Relaxed surfaces of Lu6AlSc5O18 (Cm)

Miller indices refer to the conventional cell with roughly a = 6.0 Å, b = 10.4 Å, c = 11.9 Å, beta = 90.0°. A slab's termination, or an adsorbate's site, needn't be the most stable one. Unless it was free, the lattice is the bulk crystal's, which may come from another functional.

A (130) slab (4 Al, 24 Lu, 72 O and 20 Sc atoms), relaxed in r2SCAN with the first 42 atoms held:
120
Lattice="10.4464 0 0 -0.0648 12.0038 0 0 0 26.6084" pbc="T T F"
O 3.478 3.058 11.673
Lu 0.006 0.042 11.802
Lu 3.499 0.526 11.772
Lu 7 0.526 11.805
Lu 10.377 5.968 11.826
Lu 3.431 6.44 11.805
Lu 6.922 6.44 11.82
O 3.433 9.025 11.811
O 6.91 9.025 11.802
O -0.044 9.633 11.8
O 7.068 3.058 11.861
O 10.315 3.577 11.87
O 1.615 1.277 12.725
O 8.876 1.403 12.708
O 5.182 5.29 12.665
Sc 1.733 3.291 12.805
Sc 5.215 3.291 12.805
Al 8.692 3.282 12.808
O 8.504 5.146 12.911
O 1.832 5.291 12.894
O 5.231 1.278 12.956
O 10.386 7.243 13.652
O 3.285 11.328 13.742
O 7.077 11.331 13.716
Sc -0.05 9.298 13.816
Sc 3.432 9.298 13.816
Sc 6.919 9.294 13.813
O 3.575 7.244 13.916
O 6.787 7.247 13.896
O 10.382 11.329 13.972
O 8.702 3.067 14.689
Lu 5.23 0.051 14.818
Lu 1.777 0.535 14.821
Lu 8.723 0.535 14.788
Lu 5.155 5.977 14.843
Lu 1.699 6.449 14.836
Lu 8.655 6.449 14.821
O 1.688 9.035 14.819
O 8.657 9.035 14.827
O 5.181 9.642 14.816
O 1.846 3.068 14.877
O 5.093 3.587 14.886
O -0.038 7.385 7.631
O 7.026 11.24 7.738
O 3.539 7.244 7.837
O 6.8 7.265 7.796
O 3.305 11.239 7.76
Sc 3.428 9.25 7.868
Sc 6.911 9.256 7.865
Sc -0.042 9.384 7.882
O -0.044 11.359 7.871
Lu 1.816 0.545 8.84
Lu 8.688 0.507 8.811
O 8.701 2.8 8.771
Lu 5.151 5.981 8.846
Lu 8.684 6.61 8.841
O 5.169 9.547 8.845
Lu 1.666 6.545 8.857
O 8.654 9.048 8.855
O 1.697 9.056 8.852
Lu 5.163 11.929 8.872
O 1.849 2.895 8.977
O 5.09 3.715 9.012
O 10.382 5.319 9.589
O 6.763 1.221 9.72
O 3.739 1.335 9.69
Sc -0.004 3.241 9.702
Al 3.467 3.285 9.745
Sc 6.951 3.277 9.708
O 7.139 5.339 9.82
O 3.191 5.216 9.873
O 0.019 1.183 9.959
O 5.168 7.201 10.633
O 1.868 11.342 10.689
O 8.496 11.335 10.717
Sc 1.702 9.319 10.848
Sc 5.171 9.257 10.849
O 1.542 7.271 10.88
O 8.81 7.274 10.91
Sc 8.649 9.321 10.855
O 5.157 11.273 10.964
O 10.403 5.273 15.647
O 6.828 1.306 15.713
O 3.666 1.441 15.704
Sc 0.008 3.282 15.689
Sc 6.947 3.327 15.679
Al 3.464 3.319 15.767
O 3.27 5.172 15.91
O 7.067 5.319 15.914
O 0.01 1.265 15.967
O 5.164 7.185 16.634
O 1.927 11.391 16.757
O 8.431 11.398 16.833
O 1.485 7.218 16.911
O 8.878 7.218 16.953
Sc 1.7 9.307 16.968
Sc 5.171 9.261 16.988
Sc 8.655 9.313 16.98
O 5.165 11.375 17.049
O 3.47 3.112 17.611
Lu 3.536 0.676 17.744
O 7.025 3.089 17.682
O 10.365 3.539 17.7
Lu 0.027 0.102 17.799
Lu 6.959 0.687 17.773
Lu 10.393 5.876 17.754
Lu 3.399 6.475 17.79
Lu 6.936 6.49 17.793
O -0.039 9.841 17.833
O 3.431 8.806 17.861
O 6.913 8.803 17.863
Al 8.688 3.291 18.452
Sc 1.705 3.274 18.643
Sc 5.246 3.432 18.62
O 8.835 1.546 18.731
O 5.183 5.393 18.745
O 1.666 1.296 18.799
O 8.533 5.021 18.787
O 1.811 5.231 18.862
O 5.223 1.474 18.953

A (100) slab (4 Al, 24 Lu, 72 O and 20 Sc atoms), relaxed in r2SCAN with the first 44 atoms held:
120
Lattice="10.4493 0 0 0 12.004 0 0 0 26.6621" pbc="T T F"
O 5.225 6.848 11.042
O 0 2.352 11.836
O 3.478 2.96 11.849
O 6.971 2.96 11.849
O 3.592 8.928 11.77
O 6.858 8.928 11.77
Lu 3.502 11.46 11.813
Lu 6.947 11.46 11.813
Lu 0 11.943 11.839
Lu 3.492 5.545 11.86
Lu 6.957 5.545 11.86
Lu 0 6.017 11.889
O 0 8.407 11.975
O 5.225 0.655 12.652
Sc 5.225 2.691 12.846
O 1.589 4.742 12.788
O 8.86 4.742 12.788
O 1.874 0.656 12.933
O 8.575 0.656 12.933
Sc 1.742 2.687 12.852
Sc 8.708 2.687 12.852
O 5.225 4.738 13.012
O 0 10.574 13.651
O 3.351 6.685 13.795
O 7.098 6.685 13.795
Sc 3.483 8.685 13.845
Sc 6.966 8.685 13.845
Al 0 8.694 13.852
O 3.616 10.698 13.917
O 6.833 10.698 13.917
O 0 6.829 14.057
O 1.633 8.909 14.785
O 8.816 8.909 14.785
Lu 1.723 11.441 14.828
Lu 8.727 11.441 14.828
O 5.225 2.333 14.852
O 1.746 2.941 14.864
O 8.703 2.941 14.864
Lu 1.733 5.527 14.876
Lu 8.717 5.527 14.876
Lu 5.225 5.998 14.904
Lu 5.225 11.924 14.854
O 5.225 8.389 14.99
O 0 0.636 15.667
O 0 10.369 7.73
O 3.391 6.761 7.815
O 7.058 6.761 7.815
O 3.576 10.696 7.852
O 6.873 10.696 7.852
O 0 6.896 8.048
Sc 3.454 8.716 8.017
Sc 6.995 8.716 8.017
Al 0 8.647 8.2
O 5.225 2.179 8.833
O 1.747 3.219 8.798
O 8.702 3.219 8.798
Lu 1.78 5.545 8.89
Lu 8.669 5.545 8.89
Lu 1.704 11.351 8.873
Lu 8.746 11.351 8.873
Lu 5.225 11.908 8.854
Lu 5.225 6.124 8.957
O 1.676 8.897 8.957
O 8.773 8.897 8.957
O 5.225 8.47 9.055
O 0 0.643 9.535
Sc 3.481 2.702 9.694
Sc 6.969 2.702 9.694
Sc 0 2.773 9.668
O 3.702 4.787 9.776
O 6.748 4.787 9.776
O 3.267 0.619 9.882
O 7.182 0.619 9.882
O 0 4.838 10.013
O 5.225 10.608 10.653
O 1.894 6.683 10.779
O 8.556 6.683 10.779
Al 5.225 8.723 10.893
O 1.59 10.694 10.922
O 8.859 10.694 10.922
Sc 1.756 8.671 10.964
Sc 8.693 8.671 10.964
Sc 3.481 2.64 15.817
Sc 6.968 2.64 15.817
Sc 0 2.681 15.803
O 3.655 4.69 15.807
O 6.795 4.69 15.807
O 3.324 0.62 15.954
O 7.125 0.62 15.954
O 0 4.727 16.025
O 5.225 10.677 16.622
O 1.952 6.591 16.829
O 8.497 6.591 16.829
Sc 1.748 8.637 16.943
Sc 8.702 8.637 16.943
Al 5.225 8.722 16.923
O 1.533 10.703 16.958
O 8.917 10.703 16.958
O 5.225 6.773 17.12
O 3.591 9.053 17.675
O 6.859 9.053 17.675
Lu 0 0.026 17.791
O 0 2.387 17.802
O 3.488 2.888 17.817
O 6.961 2.888 17.817
Lu 3.524 5.396 17.843
Lu 6.926 5.396 17.843
Lu 3.474 11.402 17.785
Lu 6.975 11.402 17.785
Lu 0 5.905 17.873
O 0 8.146 17.866
O 5.225 0.57 18.731
Sc 5.225 2.555 18.782
Sc 1.75 2.675 18.792
Sc 8.699 2.675 18.792
O 1.867 0.699 18.913
O 8.583 0.699 18.913
O 1.649 4.676 18.88
O 8.8 4.676 18.88
O 5.225 4.561 19.031
